Relaxed structures from a DFT study of CoH(PF3) adsorbed on Si-terminated CoSi2(111)

They can include metastable forms and reference structures, such as a clean host or a free molecule. Learned potentials proposed many of the starting structures, and made any amorphous part.

A slab (Co37F3HPSi72), relaxed in rev-vdW-DF2 with the first 54 atoms held:
114
Lattice="11.3475 0 0 -5.6737 9.8272 0 0 0 27.5" pbc="T T F"
Si 0 2.184 6
Si 3.783 2.184 6
Si 7.565 2.184 6
Si -1.891 5.46 6
Si 1.891 5.46 6
Si 5.674 5.46 6
Si -3.782 8.735 6
Si 0 8.735 6
Si 3.783 8.735 6
Co 1.891 1.092 6.772
Co 5.674 1.092 6.772
Co 9.456 1.092 6.772
Co 0 4.368 6.772
Co 3.783 4.368 6.772
Co 7.565 4.368 6.772
Co -1.891 7.643 6.772
Co 1.891 7.643 6.772
Co 5.674 7.643 6.772
Si 0 0 7.544
Si 3.783 0 7.544
Si 7.565 0 7.544
Si -1.891 3.276 7.544
Si 1.891 3.276 7.544
Si 5.674 3.276 7.544
Si -3.783 6.552 7.544
Si 0 6.552 7.544
Si 3.783 6.552 7.544
Si 1.891 1.092 9.088
Si 5.674 1.092 9.088
Si 9.456 1.092 9.088
Si 0 4.368 9.088
Si 3.783 4.368 9.088
Si 7.565 4.368 9.088
Si -1.891 7.643 9.088
Si 1.891 7.643 9.088
Si 5.674 7.643 9.088
Co 0 0 9.861
Co 3.783 0 9.861
Co 7.565 0 9.861
Co -1.891 3.276 9.861
Co 1.891 3.276 9.861
Co 5.674 3.276 9.861
Co -3.783 6.552 9.861
Co 0 6.552 9.861
Co 3.783 6.552 9.861
Si 0 2.184 10.633
Si 3.783 2.184 10.633
Si 7.565 2.184 10.633
Si -1.891 5.46 10.633
Si 1.891 5.46 10.633
Si 5.674 5.46 10.633
Si -3.782 8.735 10.633
Si 0 8.735 10.633
Si 3.783 8.735 10.633
Si -1.852 3.263 12.195
Si 1.922 3.255 12.18
Si 5.704 3.261 12.191
Si -3.746 6.535 12.198
Si 0.026 6.536 12.179
Si 3.813 6.534 12.183
Si -5.638 9.812 12.198
Si -1.865 9.805 12.194
Si 1.924 9.808 12.191
Co 3.806 2.164 12.935
Co 7.596 2.171 12.928
Co 1.911 5.442 12.924
Co 5.703 5.45 12.94
Co 0.024 8.717 12.938
Co 3.816 8.717 12.941
Co 0.037 2.171 12.951
Co -1.855 5.45 12.952
Co -3.755 8.717 12.952
Si 1.918 1.077 13.737
Si 5.697 1.078 13.698
Si 9.483 1.079 13.708
Si 3.813 4.348 13.703
Si 0.018 4.351 13.733
Si 7.591 4.36 13.707
Si -1.866 7.633 13.741
Si 1.914 7.64 13.707
Si 5.696 7.63 13.739
Si 3.812 2.174 15.244
Si 7.591 2.168 15.243
Si 1.923 5.449 15.155
Si 0.031 8.724 15.246
Si 0.035 2.19 15.271
Si -1.842 5.443 15.272
Si 5.691 5.44 15.256
Si -3.758 8.718 15.27
Si 3.8 8.717 15.257
Co 5.694 1.077 15.997
Co 9.493 1.077 16.008
Co 3.793 4.363 16.005
Co 7.595 4.364 16.006
Co 1.919 7.616 16.009
Co 1.913 1.08 16.063
Co 0.042 4.36 16.074
Co -1.864 7.623 16.07
Co 5.684 7.621 16.066
Si 5.698 3.261 16.669
Si 9.453 3.251 16.665
Si -3.773 6.538 16.702
Si -5.659 9.809 16.698
Si -1.863 9.821 16.696
Si 1.91 9.825 16.672
Si 1.986 3.196 16.806
Si 3.808 6.544 16.771
Si 0.004 6.641 16.811
Co 1.848 5.411 17.489
H 0.442 4.631 17.707
P 2.242 5.605 19.506
F 3.567 4.992 20.113
F 2.366 7.044 20.149
F 1.225 4.992 20.551

A slab (Co37F3HPSi72), relaxed in rev-vdW-DF2 with the first 54 atoms held:
114
Lattice="11.3475 0 0 -5.6737 9.8272 0 0 0 27.5" pbc="T T F"
Si 0 2.184 6
Si 3.783 2.184 6
Si 7.565 2.184 6
Si -1.891 5.46 6
Si 1.891 5.46 6
Si 5.674 5.46 6
Si -3.782 8.735 6
Si 0 8.735 6
Si 3.783 8.735 6
Co 1.891 1.092 6.772
Co 5.674 1.092 6.772
Co 9.456 1.092 6.772
Co 0 4.368 6.772
Co 3.783 4.368 6.772
Co 7.565 4.368 6.772
Co -1.891 7.643 6.772
Co 1.891 7.643 6.772
Co 5.674 7.643 6.772
Si 0 0 7.544
Si 3.783 0 7.544
Si 7.565 0 7.544
Si -1.891 3.276 7.544
Si 1.891 3.276 7.544
Si 5.674 3.276 7.544
Si -3.783 6.552 7.544
Si 0 6.552 7.544
Si 3.783 6.552 7.544
Si 1.891 1.092 9.088
Si 5.674 1.092 9.088
Si 9.456 1.092 9.088
Si 0 4.368 9.088
Si 3.783 4.368 9.088
Si 7.565 4.368 9.088
Si -1.891 7.643 9.088
Si 1.891 7.643 9.088
Si 5.674 7.643 9.088
Co 0 0 9.861
Co 3.783 0 9.861
Co 7.565 0 9.861
Co -1.891 3.276 9.861
Co 1.891 3.276 9.861
Co 5.674 3.276 9.861
Co -3.783 6.552 9.861
Co 0 6.552 9.861
Co 3.783 6.552 9.861
Si 0 2.184 10.633
Si 3.783 2.184 10.633
Si 7.565 2.184 10.633
Si -1.891 5.46 10.633
Si 1.891 5.46 10.633
Si 5.674 5.46 10.633
Si -3.782 8.735 10.633
Si 0 8.735 10.633
Si 3.783 8.735 10.633
Si -1.854 3.259 12.198
Si 1.917 3.261 12.179
Si 5.704 3.258 12.183
Si -3.747 6.536 12.198
Si 0.027 6.529 12.194
Si 3.815 6.532 12.191
Si -5.635 9.814 12.195
Si -1.861 9.806 12.18
Si 1.921 9.812 12.191
Co 3.802 2.166 12.924
Co 7.594 2.175 12.94
Co 1.915 5.441 12.938
Co 5.707 5.441 12.941
Co 0.024 8.715 12.935
Co 3.813 8.722 12.928
Co 0.036 2.174 12.952
Co -1.863 5.441 12.952
Co -3.746 8.722 12.952
Si 1.909 1.075 13.733
Si 5.704 1.073 13.703
Si 9.482 1.084 13.707
Si 0.025 4.357 13.741
Si 3.805 4.364 13.708
Si 7.587 4.354 13.739
Si -1.865 7.629 13.737
Si 1.914 7.63 13.698
Si 5.701 7.631 13.708
Si 3.814 2.174 15.155
Si 1.922 5.448 15.246
Si 0.03 8.726 15.244
Si 3.808 8.72 15.243
Si 0.049 2.167 15.272
Si 7.582 2.164 15.256
Si -1.867 5.442 15.27
Si 5.691 5.441 15.257
Si -3.748 8.742 15.271
Co 5.684 1.087 16.005
Co 9.486 1.089 16.006
Co 3.81 4.341 16.009
Co 1.911 7.628 15.997
Co 5.71 7.628 16.007
Co 1.933 1.085 16.074
Co 0.027 4.348 16.07
Co 7.575 4.345 16.066
Co -1.869 7.632 16.063
Si -1.882 3.262 16.702
Si -3.768 6.534 16.698
Si 0.028 6.545 16.696
Si 3.801 6.549 16.673
Si 1.915 9.813 16.669
Si 5.671 9.802 16.665
Si 5.699 3.269 16.771
Si 1.895 3.366 16.812
Si -1.797 9.748 16.806
Co 3.739 2.135 17.489
H 2.336 1.352 17.707
P 4.137 2.327 19.506
F 5.467 1.717 20.107
F 4.26 3.765 20.152
F 3.127 1.709 20.553

A slab (Co37F3HPSi72), relaxed in rev-vdW-DF2 with the first 54 atoms held:
114
Lattice="11.3475 0 0 -5.6737 9.8272 0 0 0 27.5" pbc="T T F"
Si 0 2.184 6
Si 3.783 2.184 6
Si 7.565 2.184 6
Si -1.891 5.46 6
Si 1.891 5.46 6
Si 5.674 5.46 6
Si -3.782 8.735 6
Si 0 8.735 6
Si 3.783 8.735 6
Co 1.891 1.092 6.772
Co 5.674 1.092 6.772
Co 9.456 1.092 6.772
Co 0 4.368 6.772
Co 3.783 4.368 6.772
Co 7.565 4.368 6.772
Co -1.891 7.643 6.772
Co 1.891 7.643 6.772
Co 5.674 7.643 6.772
Si 0 0 7.544
Si 3.783 0 7.544
Si 7.565 0 7.544
Si -1.891 3.276 7.544
Si 1.891 3.276 7.544
Si 5.674 3.276 7.544
Si -3.783 6.552 7.544
Si 0 6.552 7.544
Si 3.783 6.552 7.544
Si 1.891 1.092 9.088
Si 5.674 1.092 9.088
Si 9.456 1.092 9.088
Si 0 4.368 9.088
Si 3.783 4.368 9.088
Si 7.565 4.368 9.088
Si -1.891 7.643 9.088
Si 1.891 7.643 9.088
Si 5.674 7.643 9.088
Co 0 0 9.861
Co 3.783 0 9.861
Co 7.565 0 9.861
Co -1.891 3.276 9.861
Co 1.891 3.276 9.861
Co 5.674 3.276 9.861
Co -3.783 6.552 9.861
Co 0 6.552 9.861
Co 3.783 6.552 9.861
Si 0 2.184 10.633
Si 3.783 2.184 10.633
Si 7.565 2.184 10.633
Si -1.891 5.46 10.633
Si 1.891 5.46 10.633
Si 5.674 5.46 10.633
Si -3.782 8.735 10.633
Si 0 8.735 10.633
Si 3.783 8.735 10.633
Si -1.859 3.253 12.182
Si 1.92 3.259 12.193
Si 5.71 3.259 12.194
Si -3.755 6.537 12.181
Si 0.037 6.537 12.181
Si 3.817 6.536 12.197
Si -5.646 9.804 12.197
Si -1.859 9.805 12.193
Si 1.928 9.806 12.198
Co 0.024 2.161 12.939
Co 3.812 2.168 12.931
Co 7.601 2.163 12.946
Co -1.863 5.446 12.917
Co 1.921 5.45 12.94
Co 5.706 5.449 12.946
Co -3.759 8.716 12.941
Co 0.034 8.717 12.943
Co 3.811 8.716 12.953
Si 1.914 1.076 13.705
Si 5.7 1.079 13.706
Si 9.481 1.076 13.739
Si 0.031 4.349 13.7
Si 7.584 4.35 13.706
Si 3.808 4.357 13.704
Si -1.867 7.638 13.706
Si 1.914 7.629 13.742
Si 5.698 7.63 13.741
Si -1.866 5.443 15.158
Si 0.023 2.171 15.254
Si 3.81 2.168 15.251
Si 7.598 2.182 15.267
Si 1.913 5.438 15.257
Si 5.716 5.443 15.266
Si -3.756 8.715 15.256
Si 0.019 8.72 15.26
Si 3.808 8.716 15.272
Co 1.91 1.073 16.004
Co 5.705 1.076 16.005
Co 0.007 4.364 15.995
Co 3.81 4.36 16
Co 7.62 4.368 16.006
Co -1.865 7.609 16.001
Co 9.479 1.081 16.064
Co 1.907 7.623 16.068
Co 5.703 7.622 16.068
Si 1.913 3.263 16.667
Si 5.693 3.264 16.662
Si 3.799 6.532 16.708
Si -5.65 9.818 16.704
Si -1.872 9.819 16.67
Si 1.905 9.815 16.704
Si -1.848 3.235 16.783
Si 0.04 6.55 16.759
Si -3.773 6.571 16.789
Co -1.88 5.441 17.535
H -0.729 6.105 18.332
P -2.558 5.036 19.43
F 7.443 4.252 19.679
F -1.637 4.193 20.397
F -2.828 6.245 20.409

A slab (Co37F3HPSi72), relaxed in rev-vdW-DF2 with the first 54 atoms held:
114
Lattice="11.3475 0 0 -5.6737 9.8272 0 0 0 27.5" pbc="T T F"
Si 0 2.184 6
Si 3.783 2.184 6
Si 7.565 2.184 6
Si -1.891 5.46 6
Si 1.891 5.46 6
Si 5.674 5.46 6
Si -3.782 8.735 6
Si 0 8.735 6
Si 3.783 8.735 6
Co 1.891 1.092 6.772
Co 5.674 1.092 6.772
Co 9.456 1.092 6.772
Co 0 4.368 6.772
Co 3.783 4.368 6.772
Co 7.565 4.368 6.772
Co -1.891 7.643 6.772
Co 1.891 7.643 6.772
Co 5.674 7.643 6.772
Si 0 0 7.544
Si 3.783 0 7.544
Si 7.565 0 7.544
Si -1.891 3.276 7.544
Si 1.891 3.276 7.544
Si 5.674 3.276 7.544
Si -3.783 6.552 7.544
Si 0 6.552 7.544
Si 3.783 6.552 7.544
Si 1.891 1.092 9.088
Si 5.674 1.092 9.088
Si 9.456 1.092 9.088
Si 0 4.368 9.088
Si 3.783 4.368 9.088
Si 7.565 4.368 9.088
Si -1.891 7.643 9.088
Si 1.891 7.643 9.088
Si 5.674 7.643 9.088
Co 0 0 9.861
Co 3.783 0 9.861
Co 7.565 0 9.861
Co -1.891 3.276 9.861
Co 1.891 3.276 9.861
Co 5.674 3.276 9.861
Co -3.783 6.552 9.861
Co 0 6.552 9.861
Co 3.783 6.552 9.861
Si 0 2.184 10.633
Si 3.783 2.184 10.633
Si 7.565 2.184 10.633
Si -1.891 5.46 10.633
Si 1.891 5.46 10.633
Si 5.674 5.46 10.633
Si -3.782 8.735 10.633
Si 0 8.735 10.633
Si 3.783 8.735 10.633
Si -1.861 3.254 12.197
Si 1.924 3.253 12.193
Si 5.71 3.254 12.198
Si -3.751 6.527 12.181
Si 0.029 6.535 12.193
Si 3.817 6.535 12.193
Si -5.648 9.811 12.181
Si -1.856 9.811 12.182
Si 1.925 9.815 12.197
Co 0.024 2.162 12.946
Co 3.818 2.163 12.946
Co -1.868 5.439 12.94
Co 1.919 5.442 12.931
Co 5.707 5.439 12.943
Co -3.757 8.718 12.917
Co 0.031 8.726 12.939
Co 3.811 8.725 12.941
Co 7.595 2.169 12.953
Si 1.916 1.084 13.706
Si 5.7 1.079 13.739
Si 9.479 1.078 13.741
Si 0.022 4.351 13.704
Si 3.806 4.352 13.706
Si 7.589 4.355 13.742
Si -1.86 7.626 13.7
Si 1.916 7.632 13.705
Si 5.69 7.626 13.705
Si -3.756 8.722 15.158
Si 0.035 2.156 15.266
Si 3.8 2.157 15.266
Si 7.593 2.172 15.272
Si 1.918 5.445 15.251
Si -1.862 5.452 15.257
Si 5.696 5.452 15.26
Si 0.022 8.722 15.254
Si 3.813 8.723 15.256
Co 1.918 1.045 16.006
Co 0.02 4.349 16
Co 3.812 4.349 16.005
Co -1.885 7.64 15.995
Co 1.916 7.637 16.004
Co 5.716 7.638 16.001
Co 5.694 1.078 16.064
Co 9.489 1.077 16.068
Co 7.59 4.365 16.068
Si -1.867 3.272 16.708
Si 1.91 3.265 16.662
Si 5.69 3.27 16.705
Si 0.021 6.54 16.667
Si 3.798 6.539 16.67
Si 1.911 9.812 16.704
Si -3.762 6.519 16.759
Si -1.835 9.81 16.782
Si 5.661 9.81 16.789
Co -3.762 8.735 17.535
H -3.759 7.408 18.332
P -3.749 9.527 19.43
F 1.914 1.258 19.678
F -4.925 9.145 20.413
F -2.552 9.163 20.392
